Relaxed structures from a DFT study of an O vacancy near the interface of SiO2 on the polar faces of 4H-SiC

They can include metastable forms and reference structures, such as a clean host or a free molecule. Learned potentials proposed many of the starting structures, and made any amorphous part.

A periodic cell (C91H8O62Si120, charge +2), relaxed in r2SCAN:
281
Lattice="11.0972 0 0 -0.4268 11.089 0 -0.8096 0.6209 25.9901" pbc="T T T"
C 4.053 4.639 0.508
C 4.912 1.649 0.644
C 3.167 7.635 0.632
C 8.234 9.059 0.621
C 10.837 0.123 0.746
C 7.953 1.049 0.719
C 0.962 5.313 0.721
C 6.142 6.866 0.692
C 2.306 10.562 0.742
C 1.875 2.389 0.752
C 10.003 3.068 0.778
C 7.025 3.897 0.768
C 9.165 6.079 0.813
C 0.165 8.296 0.785
C 5.298 9.827 0.755
Si 3.611 2.905 1.235
Si 2.746 5.861 1.166
Si 6.587 2.182 1.329
Si 5.731 5.135 1.291
Si 7.837 7.344 1.316
Si 4.872 8.095 1.324
Si 1.88 8.823 1.333
Si 9.955 9.508 1.335
Si 7.022 10.333 1.259
Si 4.021 11.047 1.343
Si 1.448 0.665 1.363
Si 0.598 3.588 1.375
Si 8.726 4.328 1.388
Si -0.239 6.594 1.426
Si 9.622 1.375 1.482
C 2.745 5.842 3.122
C 1.461 0.666 3.248
C 6.59 2.148 3.222
C 3.612 2.897 3.161
C 5.723 5.11 3.19
C 7.868 7.327 3.211
C 4.873 8.074 3.209
C 1.895 8.803 3.223
C 9.985 9.52 3.231
C 7.026 10.311 3.18
C 4.028 11.033 3.227
C 9.596 1.389 3.32
C 0.613 3.609 3.256
C 8.729 4.355 3.26
C -0.229 6.572 3.281
Si 6.164 0.426 3.845
Si 3.178 1.174 3.843
Si 5.306 3.383 3.831
Si 2.335 4.124 3.814
Si 7.434 5.597 3.838
Si 4.443 6.34 3.812
Si 1.49 7.07 3.841
Si 6.586 8.57 3.823
Si 0.205 1.893 3.907
Si 8.293 2.63 3.878
Si 10.44 4.843 3.882
Si 9.573 7.805 3.869
Si 3.599 9.304 3.852
Si 0.607 10.023 3.859
Si 8.72 10.749 3.88
C 6.167 0.407 5.745
C 5.312 3.37 5.738
C 2.342 4.116 5.732
C 7.441 5.588 5.738
C 4.452 6.333 5.723
C 1.492 7.064 5.744
C 6.588 8.555 5.73
C 3.183 1.161 5.754
C 0.2 1.888 5.788
C 8.296 2.622 5.765
C 10.443 4.841 5.767
C 9.582 7.799 5.761
C 3.604 9.293 5.754
C 0.617 10.019 5.764
C 8.722 10.745 5.77
Si 5.729 5.101 6.347
Si 1.481 0.657 6.39
Si 9.579 1.385 6.372
Si 6.585 2.127 6.365
Si 3.612 2.881 6.374
Si 0.639 3.618 6.371
Si 8.727 4.351 6.36
Si 2.762 5.833 6.372
Si -0.217 6.57 6.361
Si 7.864 7.317 6.351
Si 4.883 8.055 6.359
Si 1.904 8.787 6.379
Si 10.009 9.521 6.384
Si 7.013 10.266 6.38
Si 4.035 11.013 6.377
C 8.736 4.341 8.249
C 5.73 5.094 8.242
C -0.208 6.569 8.25
C 7.866 7.313 8.238
C 1.484 0.653 8.294
C 9.582 1.375 8.255
C 6.585 2.11 8.258
C 3.618 2.869 8.285
C 0.648 3.612 8.26
C 2.763 5.825 8.283
C 4.888 8.044 8.267
C 1.909 8.781 8.284
C 10.015 9.52 8.281
C 7.016 10.26 8.284
C 4.038 11.001 8.287
Si 10.044 3.09 8.842
Si 6.998 3.843 8.828
Si 9.169 6.096 8.82
Si 7.879 0.898 8.897
Si 4.886 1.631 8.925
Si 1.915 2.384 8.916
Si 4.039 4.59 8.91
Si 1.057 5.33 8.904
Si 6.167 6.81 8.881
Si 3.191 7.547 8.912
Si 0.2 8.287 8.9
Si 8.303 9.026 8.887
Si 5.31 9.761 8.911
Si 2.336 10.504 8.912
Si -0.659 11.249 8.898
C 10.061 3.072 10.718
C 6.996 3.827 10.689
C 9.176 6.095 10.68
C 7.886 0.89 10.82
C 1.917 2.386 10.838
C 4.048 4.584 10.834
C 1.059 5.321 10.828
C 6.175 6.799 10.795
C 3.196 7.539 10.834
C 0.196 8.28 10.815
C 8.307 9.015 10.793
C 5.313 9.747 10.835
C 2.335 10.497 10.818
C -0.658 11.253 10.807
C 4.889 1.62 10.868
Si 8.742 4.332 11.1
Si 1.485 0.653 11.41
Si 9.593 1.401 11.43
Si 6.617 2.14 11.421
Si 5.78 5.062 11.396
Si -0.245 6.538 11.401
Si 7.894 7.268 11.375
Si 1.905 8.771 11.43
Si 10.011 9.53 11.394
Si 7.029 10.239 11.408
Si 3.615 2.873 11.491
Si 0.616 3.6 11.454
Si 2.771 5.815 11.456
Si 4.905 8.017 11.466
Si 4.032 10.968 11.475
C 8.758 4.315 12.831
C 1.492 0.649 13.28
C 5.832 5.035 13.304
C -0.267 6.511 13.325
C 7.92 7.233 13.286
C 1.887 8.76 13.323
C 10.005 9.552 13.31
C 7.029 10.217 13.313
C 6.643 2.139 13.35
C 0.581 3.601 13.436
C 2.789 5.817 13.379
C 4.925 7.986 13.448
C 4.041 10.939 13.431
C 9.587 1.427 13.459
C 3.608 2.882 13.476
Si 7.652 5.405 13.807
Si 9.608 7.789 13.832
Si 6.197 0.394 13.898
Si 8.365 2.862 13.877
Si 10.208 4.768 13.866
Si 1.439 7.034 13.932
Si 6.669 8.454 13.947
Si 0.632 10.018 13.892
Si 8.701 10.768 13.879
Si 3.185 1.113 13.969
Si 0.241 1.85 13.997
Si 5.38 3.349 13.958
Si 2.277 4.149 14.043
Si 4.548 6.217 13.96
Si 3.572 9.165 14.055
C 8.727 4.38 15.161
H 1.32 7.071 15.4
O 6.312 0.421 15.538
O 9.585 7.983 15.471
O 0.651 10.184 15.541
O 2.99 0.997 15.613
O 5.602 3.468 15.626
O 4.708 5.931 15.62
O 6.998 8.436 15.607
O 0.445 1.638 15.663
O 2.118 4.413 15.701
O 3.356 8.851 15.675
O 8.42 10.564 15.734
Si 1.545 0.513 16.2
H 8.707 4.416 16.248
Si 8.463 8.866 16.187
Si 5.228 4.719 16.552
Si 7.055 11.344 16.597
Si 2.465 5.032 17.14
O 7.927 1.675 17.173
H -0.425 1.96 17.187
O 2.78 6.61 17.238
Si 3.186 8.211 17.163
O 3.92 4.074 17.514
O 6.168 5.234 17.745
O 8.883 8.889 17.714
O 6.617 10.262 17.673
O 4.658 8.351 17.814
O 1.235 11.462 17.787
O 10.352 1.835 18.095
O 2.096 9.006 18.063
O 1.463 4.646 18.327
Si 8.841 2.237 18.426
O 8.667 3.845 18.606
Si 5.81 9.166 18.57
O 9.011 6.5 18.757
Si 1.543 10.304 18.891
O 4.901 1.401 19.037
Si 4.243 2.869 18.981
Si 8.498 8.009 19.018
O 6.875 8.072 19.096
O 2.739 2.697 19.43
Si 5.822 5.324 19.374
Si 8.671 5.145 19.581
O 8.304 1.484 19.745
Si 1.678 3.876 19.75
H 4.855 6.367 19.683
O 0.195 10.035 19.725
O 5.182 3.87 19.765
O 5.194 10.014 19.771
O 2.682 10.802 19.929
Si 4.219 11.237 20.137
O 7.191 5.389 20.194
O 0.337 3.201 20.263
O 9.133 8.681 20.31
O 9.677 5.01 20.817
O 2.335 4.812 20.899
Si -0.918 9.782 20.877
Si 8.751 1.26 21.293
O 9.352 11.099 21.312
Si -0.606 3.77 21.461
O 4.564 11.565 21.67
O 9.495 2.588 21.814
O 1.01 6.818 21.794
O 7.43 1.134 22.2
O -0.226 9.133 22.173
Si 1.618 5.39 22.252
O 0.389 4.352 22.602
Si 0.155 7.723 22.834
Si 6.054 0.655 22.916
O 9.926 6.866 23.228
O 2.546 5.623 23.534
O 5.254 1.589 23.935
O 6.06 10.538 23.897
O 8.846 4.473 24.073
O 1.105 7.946 24.119
O 4.017 3.705 24.183
O 2.609 1.57 24.346
O 9.823 2.079 24.322
O 5.089 5.973 24.317
O 3.922 8.164 24.258
O 6.663 8.232 24.272
O 2.398 10.12 24.314
O 8.62 10.479 24.277
O -0.023 11.209 24.329
Si 9.574 5.9 24.478
Si 3.674 5.19 24.626
Si 7.224 9.728 24.716
Si 4.038 2.223 24.762
Si 5.312 7.503 24.819
Si 2.444 8.571 24.783
Si 1.485 11.308 24.889
Si 9.618 11.652 24.875
Si 8.817 3.14 25.04
O 7.489 2.112 25.305
O -0.105 5.683 25.279
O 8.512 6.75 25.356
H 0.989 3.023 25.646
H 4.462 10.459 25.649
H 6.257 4.513 25.663
H -0.654 8.859 25.681

A periodic cell (C91H8O62Si120, charge +1, net moment 1 μB), relaxed in r2SCAN:
281
Lattice="11.0972 0 0 -0.4268 11.089 0 -0.8096 0.6209 25.9901" pbc="T T T"
C 4.062 4.639 0.506
C 4.928 1.641 0.637
C 3.173 7.631 0.626
C 7.959 1.044 0.725
C 0.97 5.307 0.72
C 6.155 6.867 0.696
C 8.267 9.038 0.677
C 2.316 10.563 0.746
C 10.848 0.117 0.754
C 1.883 2.387 0.751
C 10.01 3.058 0.777
C 7.031 3.894 0.771
C 9.178 6.071 0.813
C 0.179 8.293 0.794
C 5.304 9.822 0.769
Si 3.622 2.902 1.227
Si 2.752 5.858 1.163
Si 6.593 2.179 1.336
Si 5.737 5.134 1.29
Si 7.85 7.329 1.339
Si 4.878 8.091 1.326
Si 1.892 8.822 1.333
Si 7.031 10.327 1.262
Si 4.031 11.047 1.348
Si 1.457 0.665 1.368
Si 0.603 3.584 1.374
Si 8.734 4.322 1.386
Si -0.228 6.59 1.427
Si 9.977 9.504 1.361
Si 9.63 1.369 1.484
C 2.747 5.846 3.12
C 6.591 2.153 3.226
C 3.616 2.9 3.157
C 5.726 5.114 3.191
C 7.872 7.324 3.226
C 4.875 8.076 3.211
C 1.9 8.808 3.224
C 9.994 9.524 3.248
C 7.03 10.314 3.184
C 4.031 11.038 3.231
C 1.465 0.671 3.251
C 9.598 1.391 3.322
C 0.615 3.612 3.255
C 8.732 4.358 3.259
C -0.225 6.574 3.283
Si 6.166 0.431 3.85
Si 3.18 1.18 3.846
Si 5.306 3.388 3.833
Si 2.337 4.128 3.812
Si 7.435 5.597 3.845
Si 4.444 6.344 3.814
Si 1.493 7.075 3.843
Si 6.588 8.574 3.828
Si 0.207 1.898 3.91
Si 8.294 2.634 3.881
Si 10.442 4.846 3.884
Si 9.578 7.807 3.878
Si 3.602 9.309 3.855
Si 0.614 10.029 3.868
Si 8.722 10.753 3.887
C 6.164 0.417 5.747
C 5.308 3.38 5.738
C 2.338 4.126 5.729
C 7.438 5.597 5.741
C 4.449 6.344 5.723
C 1.488 7.075 5.743
C 6.585 8.566 5.731
C 3.178 1.173 5.754
C 0.196 1.898 5.79
C 8.292 2.632 5.766
C 10.439 4.851 5.767
C 9.58 7.809 5.766
C 3.601 9.305 5.755
C 0.616 10.031 5.768
C 8.719 10.756 5.773
Si 1.476 0.67 6.396
Si 9.574 1.396 6.379
Si 6.58 2.138 6.369
Si 3.607 2.893 6.377
Si 0.635 3.63 6.375
Si 8.723 4.361 6.365
Si 5.724 5.111 6.351
Si 2.757 5.845 6.374
Si -0.221 6.581 6.366
Si 7.86 7.328 6.354
Si 4.878 8.067 6.361
Si 1.901 8.8 6.383
Si 10.006 9.534 6.39
Si 7.01 10.278 6.385
Si 4.03 11.027 6.381
C 8.726 4.357 8.248
C 5.72 5.111 8.24
C -0.218 6.586 8.25
C 7.857 7.332 8.235
C 1.472 0.672 8.294
C 9.572 1.392 8.259
C 6.575 2.127 8.258
C 3.606 2.887 8.283
C 0.637 3.629 8.26
C 2.752 5.843 8.278
C 4.878 8.064 8.262
C 1.897 8.799 8.283
C 10.006 9.539 8.282
C 7.008 10.28 8.284
C 4.027 11.022 8.284
Si 10.034 3.106 8.849
Si 6.987 3.859 8.831
Si 9.157 6.113 8.821
Si 7.868 0.918 8.907
Si 4.875 1.653 8.931
Si 1.903 2.403 8.923
Si 4.027 4.609 8.912
Si 1.047 5.347 8.908
Si 6.157 6.83 8.879
Si 3.179 7.566 8.911
Si 0.188 8.306 8.904
Si 8.293 9.045 8.892
Si 5.3 9.783 8.91
Si 2.324 10.525 8.914
Si -0.67 11.268 8.907
C 10.044 3.093 10.721
C 6.979 3.848 10.687
C 9.157 6.115 10.675
C 7.871 0.918 10.83
C 1.9 2.41 10.838
C 4.029 4.609 10.826
C 1.043 5.343 10.824
C 6.157 6.827 10.781
C 3.178 7.568 10.824
C 0.177 8.305 10.812
C 8.292 9.041 10.795
C 5.298 9.78 10.822
C 2.318 10.526 10.812
C -0.675 11.277 10.814
C 4.872 1.651 10.866
Si 8.724 4.353 11.104
Si 1.467 0.679 11.421
Si 6.596 2.167 11.441
Si 5.762 5.089 11.387
Si -0.265 6.559 11.397
Si 7.875 7.291 11.372
Si 1.886 8.802 11.427
Si 9.995 9.556 11.408
Si 7.012 10.267 11.414
Si 9.577 1.425 11.451
Si 3.594 2.902 11.501
Si 0.598 3.622 11.464
Si 2.755 5.842 11.457
Si 4.888 8.053 11.452
Si 4.014 11 11.471
C 8.733 4.335 12.831
C 1.47 0.679 13.288
C 5.807 5.072 13.272
C -0.292 6.535 13.305
C 7.897 7.259 13.274
C 1.862 8.8 13.308
C 9.984 9.581 13.326
C 7.007 10.248 13.313
C 6.611 2.172 13.378
C 0.555 3.626 13.43
C 2.771 5.856 13.369
C 4.903 8.041 13.399
C 4.016 10.979 13.408
C 9.568 1.453 13.487
C 3.576 2.919 13.47
Si 7.622 5.43 13.8
Si 9.586 7.809 13.824
Si 6.165 0.418 13.911
Si 8.337 2.892 13.896
Si 10.184 4.794 13.864
Si 4.542 6.283 13.929
Si 1.414 7.071 13.913
Si 6.642 8.48 13.935
Si 0.615 10.054 13.915
Si 8.67 10.793 13.908
Si 3.165 1.15 13.973
Si 0.23 1.879 14.029
Si 5.339 3.406 13.973
Si 3.551 9.211 14.03
Si 2.243 4.194 14.06
C 8.7 4.418 15.159
H 1.252 7.14 15.362
O 9.561 7.982 15.462
O 5.813 11.447 15.549
O 2.994 1.011 15.611
O 5.515 3.601 15.605
O 4.794 6.142 15.555
O 6.968 8.437 15.592
O 3.336 8.945 15.645
O 0.644 10.224 15.564
O 0.46 1.669 15.691
O 2.011 4.474 15.681
O 8.357 10.549 15.759
Si 1.566 0.546 16.245
H 8.671 4.457 16.244
Si 8.434 8.855 16.18
Si 5.198 4.895 16.531
Si 6.944 11.269 16.648
Si 2.429 5.127 17.116
O 2.492 6.745 17.101
Si 3.13 8.238 17.104
O 7.829 1.603 17.194
H -0.402 1.893 17.338
O 3.906 4.569 17.438
O 6.318 5.296 17.624
O 4.631 8.194 17.71
O 8.848 8.871 17.706
O 6.481 10.201 17.742
O 1.283 11.5 17.84
O 10.255 1.58 18.142
O 2.142 9.089 18.058
O 1.512 4.585 18.337
Si 8.779 2.141 18.421
O 8.766 3.762 18.489
Si 5.747 8.97 18.556
O 9.113 6.437 18.68
Si 1.542 10.311 18.941
O 6.882 7.912 19.002
Si 8.504 7.907 18.966
Si 5.961 5.105 19.233
O 3.053 2.698 19.426
O 5.591 3.541 19.404
Si 8.786 5.056 19.477
O 5.095 1.045 19.676
Si 1.893 3.777 19.705
H 4.91 6 19.708
O 0.132 10.016 19.671
O 8.213 1.465 19.766
O 5.054 9.556 19.867
Si 4.542 2.524 20.072
O 7.316 5.293 20.1
O 2.615 10.622 20.125
O 0.569 3.029 20.249
O 9.114 8.575 20.279
Si 4.202 10.787 20.446
O 9.84 4.857 20.666
Si -0.959 9.707 20.828
O 2.428 4.77 20.895
Si 8.712 1.19 21.282
O 9.265 10.989 21.283
Si -0.47 3.618 21.35
O 9.576 2.478 21.746
O 1.033 6.756 21.78
O 4.593 10.88 22.008
O -0.225 9.076 22.117
O 7.388 1.03 22.207
Si 1.653 5.322 22.214
O 0.438 4.261 22.544
Si 0.178 7.679 22.797
Si 5.647 11.59 23.023
O 9.947 6.829 23.213
O 2.542 5.581 23.534
O 5.224 1.577 23.846
O 8.838 4.465 24.085
O 1.124 7.942 24.085
O 4.077 3.709 24.203
O 6.142 10.621 24.199
O 9.782 2.046 24.316
O 5.093 5.987 24.317
O 3.939 8.181 24.262
O 6.683 8.239 24.276
O 2.405 10.125 24.324
O 8.694 10.401 24.315
O -0.002 11.232 24.326
O 2.616 1.587 24.355
Si 9.583 5.886 24.471
Si 3.684 5.189 24.617
Si 4.063 2.216 24.744
Si 5.325 7.513 24.819
Si 2.449 8.571 24.771
Si 7.303 9.682 24.807
Si 1.5 11.32 24.892
Si 9.634 11.635 24.881
Si 8.803 3.13 25.039
O 7.456 2.135 25.314
O -0.097 5.673 25.279
O 8.536 6.759 25.355
H 0.993 3.019 25.646
H 6.257 4.507 25.667
H -0.648 8.864 25.689
H 4.466 10.453 25.666

A periodic cell (C91H8O62Si120), relaxed in r2SCAN:
281
Lattice="11.0972 0 0 -0.4268 11.089 0 -0.8096 0.6209 25.9901" pbc="T T T"
C 4.058 4.642 0.492
C 4.93 1.641 0.648
C 3.167 7.631 0.614
C 7.958 1.048 0.733
C 0.973 5.306 0.721
C 6.156 6.87 0.693
C 8.272 9.039 0.689
C 2.316 10.567 0.749
C 10.849 0.121 0.754
C 1.884 2.389 0.753
C 10.012 3.058 0.778
C 7.031 3.897 0.771
C 9.186 6.075 0.796
C 0.181 8.297 0.793
C 5.302 9.824 0.773
Si 3.623 2.906 1.227
Si 2.753 5.86 1.162
Si 6.594 2.183 1.345
Si 5.735 5.137 1.286
Si 7.853 7.33 1.338
Si 4.874 8.093 1.323
Si 1.894 8.825 1.332
Si 7.03 10.329 1.265
Si 1.457 0.668 1.371
Si 0.604 3.586 1.378
Si 8.736 4.326 1.379
Si -0.226 6.593 1.425
Si 9.98 9.508 1.367
Si 4.031 11.05 1.357
Si 9.631 1.373 1.49
C 2.747 5.853 3.12
C 6.59 2.161 3.232
C 3.616 2.908 3.158
C 5.724 5.121 3.189
C 7.873 7.329 3.224
C 4.873 8.082 3.209
C 1.901 8.814 3.224
C 7.029 10.321 3.186
C 4.03 11.045 3.237
C 1.464 0.677 3.254
C 9.598 1.397 3.325
C 0.615 3.618 3.258
C 8.732 4.367 3.254
C -0.225 6.581 3.28
C 9.995 9.531 3.251
Si 5.305 3.397 3.839
Si 2.336 4.136 3.817
Si 7.434 5.605 3.848
Si 4.444 6.351 3.818
Si 1.492 7.082 3.845
Si 6.587 8.58 3.83
Si 6.166 0.439 3.857
Si 3.18 1.188 3.852
Si 0.206 1.905 3.917
Si 8.294 2.643 3.886
Si 10.441 4.854 3.886
Si 9.577 7.814 3.882
Si 3.601 9.316 3.86
Si 0.614 10.036 3.874
Si 8.721 10.761 3.894
C 5.306 3.393 5.742
C 2.336 4.138 5.732
C 7.435 5.609 5.743
C 4.447 6.356 5.726
C 1.486 7.086 5.744
C 6.583 8.578 5.733
C 6.163 0.429 5.752
C 3.177 1.185 5.757
C 0.194 1.909 5.793
C 8.29 2.644 5.768
C 10.436 4.862 5.767
C 9.578 7.82 5.767
C 3.6 9.316 5.757
C 0.614 10.041 5.772
C 8.717 10.767 5.777
Si 1.474 0.681 6.403
Si 9.571 1.408 6.388
Si 6.579 2.151 6.379
Si 3.606 2.905 6.386
Si 0.632 3.641 6.381
Si 8.72 4.374 6.373
Si 5.723 5.124 6.361
Si 2.755 5.857 6.381
Si -0.224 6.591 6.371
Si 7.857 7.341 6.363
Si 4.877 8.08 6.371
Si 1.9 8.811 6.389
Si 10.002 9.544 6.4
Si 7.008 10.29 6.396
Si 4.029 11.039 6.39
C 5.718 5.128 8.247
C -0.223 6.598 8.249
C 7.853 7.35 8.242
C 1.47 0.686 8.295
C 9.567 1.408 8.263
C 6.572 2.143 8.264
C 3.604 2.901 8.288
C 0.635 3.644 8.261
C 8.721 4.374 8.252
C 2.75 5.858 8.281
C 4.877 8.081 8.269
C 1.897 8.814 8.282
C 10 9.552 8.287
C 7.004 10.297 8.291
C 4.025 11.037 8.29
Si 6.982 3.874 8.845
Si 9.151 6.132 8.834
Si 7.864 0.934 8.925
Si 4.873 1.668 8.945
Si 1.9 2.418 8.929
Si 10.029 3.124 8.857
Si 4.024 4.625 8.922
Si 1.043 5.364 8.915
Si 6.154 6.848 8.894
Si 3.178 7.583 8.92
Si 0.187 8.318 8.907
Si 8.284 9.065 8.914
Si 5.299 9.802 8.929
Si 2.322 10.54 8.922
Si -0.674 11.283 8.915
C 10.038 3.115 10.72
C 6.971 3.865 10.699
C 9.147 6.14 10.684
C 7.865 0.942 10.84
C 1.896 2.428 10.838
C 4.025 4.628 10.831
C 1.038 5.362 10.826
C 6.153 6.849 10.793
C 3.18 7.587 10.828
C 0.179 8.315 10.799
C 8.278 9.069 10.815
C 5.296 9.805 10.837
C 2.315 10.543 10.812
C -0.68 11.294 10.81
C 4.869 1.668 10.878
Si 8.719 4.374 11.116
Si 1.461 0.695 11.423
Si 5.758 5.111 11.4
Si -0.272 6.581 11.408
Si 7.867 7.321 11.403
Si 1.882 8.818 11.429
Si 9.999 9.564 11.411
Si 9.574 1.446 11.466
Si 6.592 2.182 11.471
Si 3.59 2.919 11.51
Si 0.591 3.642 11.466
Si 2.752 5.863 11.463
Si 4.888 8.081 11.473
Si 7 10.305 11.47
Si 4.008 11.017 11.495
C 8.723 4.359 12.841
C 1.463 0.698 13.283
C 5.8 5.102 13.282
C -0.302 6.554 13.31
C 7.883 7.295 13.302
C 1.86 8.815 13.305
C 9.998 9.581 13.282
C 9.569 1.474 13.448
C 6.602 2.198 13.411
C 0.552 3.647 13.422
C 2.769 5.879 13.371
C 4.903 8.079 13.415
C 6.992 10.313 13.372
C 3.998 10.999 13.42
C 3.571 2.938 13.474
Si 7.622 5.461 13.815
Si 8.34 2.901 13.903
Si 10.18 4.814 13.867
Si 4.541 6.324 13.93
Si 1.403 7.091 13.907
Si 9.58 7.837 13.865
Si 0.601 10.065 13.9
Si 6.128 0.463 14.029
Si 3.148 1.168 13.984
Si 0.211 1.896 14.007
Si 5.332 3.438 13.982
Si 6.643 8.551 13.988
Si 3.537 9.233 14.047
Si 8.711 10.801 13.955
Si 2.238 4.212 14.051
C 8.705 4.431 15.166
H 1.24 7.161 15.353
O 9.522 7.967 15.498
O 0.661 10.232 15.548
O 5.904 0.536 15.647
O 2.946 1.057 15.626
O 5.487 3.658 15.617
O 4.792 6.209 15.559
O 6.971 8.588 15.623
O 8.725 10.541 15.587
O 0.417 1.681 15.669
O 2.006 4.477 15.671
O 3.307 8.947 15.664
Si 1.512 0.565 16.24
Si 8.473 9.03 16.153
H 8.685 4.473 16.251
Si 5.197 4.97 16.531
H 10.364 1.734 17.066
Si 2.398 5.136 17.107
O 2.385 6.752 17.101
Si 3.052 8.236 17.117
Si 6.044 0.84 17.239
O 7.378 1.771 17.332
O 3.897 4.631 17.427
O 6.303 5.323 17.648
O 8.739 8.972 17.72
O 4.511 8.122 17.789
O 1.212 11.514 17.84
O 9.962 1.47 17.907
O 5.881 10.438 17.897
O 2.084 9.117 18.073
O 1.527 4.531 18.326
Si 8.574 2.128 18.359
O 8.74 3.751 18.45
O 8.936 6.471 18.684
Si 5.513 9.042 18.651
Si 4.687 2.098 18.89
Si 8.369 7.975 18.937
Si 1.455 10.327 18.948
O 6.758 8.082 19.033
O 3.12 2.555 19.125
Si 5.94 4.956 19.231
O 5.604 3.377 19.253
Si 8.748 5.038 19.439
Si 1.991 3.615 19.602
O 0.034 10.006 19.634
O 8.165 1.444 19.77
H 4.872 5.787 19.777
O 4.773 9.432 20.026
O 5.037 1.04 20.068
O 7.281 5.147 20.125
O 0.646 2.892 20.166
O 2.474 10.677 20.18
O 9.035 8.55 20.28
O 9.901 4.798 20.54
Si 4.047 10.733 20.629
O 2.514 4.578 20.839
Si 10.08 9.659 20.812
Si -0.427 3.537 21.221
Si 8.687 1.155 21.264
O 9.231 10.943 21.314
O 9.595 2.436 21.684
O 1.094 6.657 21.707
O -0.208 8.985 22.045
Si 1.709 5.204 22.117
O 7.365 0.971 22.208
O 4.51 10.755 22.18
O 0.471 4.173 22.432
Si 0.235 7.594 22.717
Si 5.633 11.551 23.05
O 10.004 6.757 23.172
O 2.563 5.489 23.465
O 5.24 1.578 23.852
O 1.178 7.886 24.009
O 8.835 4.465 24.095
O 4.133 3.703 24.232
O 9.763 2.041 24.305
O 5.087 5.998 24.305
O 3.949 8.198 24.261
O 6.691 8.242 24.281
O 2.374 10.114 24.32
O 8.711 10.386 24.327
O 6.159 10.638 24.263
O 0 11.252 24.324
O 2.634 1.586 24.361
Si 9.608 5.875 24.46
Si 3.688 5.179 24.593
Si 4.084 2.208 24.756
Si 5.327 7.52 24.816
Si 2.446 8.56 24.75
Si 7.317 9.677 24.823
Si 1.5 11.325 24.895
Si 9.633 11.637 24.879
Si 8.799 3.128 25.04
O 7.45 2.143 25.324
O -0.08 5.661 25.281
O 8.576 6.779 25.338
H 0.992 3.023 25.648
H 6.251 4.502 25.666
H -0.649 8.871 25.687
H 4.461 10.458 25.67
